Relaxed crystal structures

Ca2ZnP2 (Cmc21), relaxed in r2SCAN+rVV10:
{"group": "Cmc2_1", "cell": {"a": 4.054, "b": 15.422, "c": 6.946}, "sites": [["Ca", "4a", 0, 0.0324, 0], ["Ca", "4a", 0, 0.204, 0.3315], ["Zn", "4a", 0, 0.4055, 0.1521], ["P", "4a", 0, 0.1698, 0.7377], ["P", "4a", 0, 0.4377, 0.7938]]}

K2Zn3SnP4 (Cm), relaxed in r2SCAN+rVV10:
{"group": "Cm", "cell": {"a": 17.456, "b": 4.039, "c": 6.983, "beta": 113.44}, "sites": [["K", "2a", 0, 0, 0], ["K", "2a", 0.4925, 0, 0.5009], ["Zn", "2a", 0.16, 0, 0.8206], ["Zn", "2a", 0.2919, 0, 0.6181], ["Zn", "2a", 0.6689, 0, 0.3545], ["Sn", "2a", 0.8042, 0, 0.147], ["P", "2a", 0.136, 0, 0.4723], ["P", "2a", 0.355, 0, 0.0057], ["P", "2a", 0.6459, 0, 0.9859], ["P", "2a", 0.8485, 0, 0.5344]]}

K2Zn3SnP4 (C222), relaxed in r2SCAN+rVV10:
{"group": "C222", "cell": {"a": 5.696, "b": 13.973, "c": 5.695}, "sites": [["K", "4k", 0.25, 0.25, 0.7544], ["Sn", "2a", 0, 0, 0], ["Zn", "2b", 0, 0.5, 0], ["Zn", "2c", 0.5, 0, 0.5], ["Zn", "2d", 0, 0, 0.5], ["P", "8l", 0.2545, 0.1065, 0.2549]]}

K2Zn3GeP4 (C222), relaxed in r2SCAN+rVV10:
{"group": "C222", "cell": {"a": 5.578, "b": 13.858, "c": 5.57}, "sites": [["K", "4k", 0.25, 0.25, 0.7503], ["Ge", "2a", 0, 0, 0], ["Zn", "2b", 0, 0.5, 0], ["Zn", "2c", 0.5, 0, 0.5], ["Zn", "2d", 0, 0, 0.5], ["P", "8l", 0.2401, 0.1042, 0.2402]]}

K2Zn3GeP4 (Cm), relaxed in r2SCAN+rVV10:
{"group": "Cm", "cell": {"a": 17.192, "b": 3.971, "c": 6.882, "beta": 113.43}, "sites": [["K", "2a", 0, 0, 0], ["K", "2a", 0.4952, 0, 0.5082], ["Zn", "2a", 0.1696, 0, 0.8305], ["Zn", "2a", 0.2926, 0, 0.6212], ["Zn", "2a", 0.6724, 0, 0.3595], ["Ge", "2a", 0.8043, 0, 0.1559], ["P", "2a", 0.1348, 0, 0.473], ["P", "2a", 0.3506, 0, 0.0221], ["P", "2a", 0.6552, 0, 0.9975], ["P", "2a", 0.8492, 0, 0.5253]]}
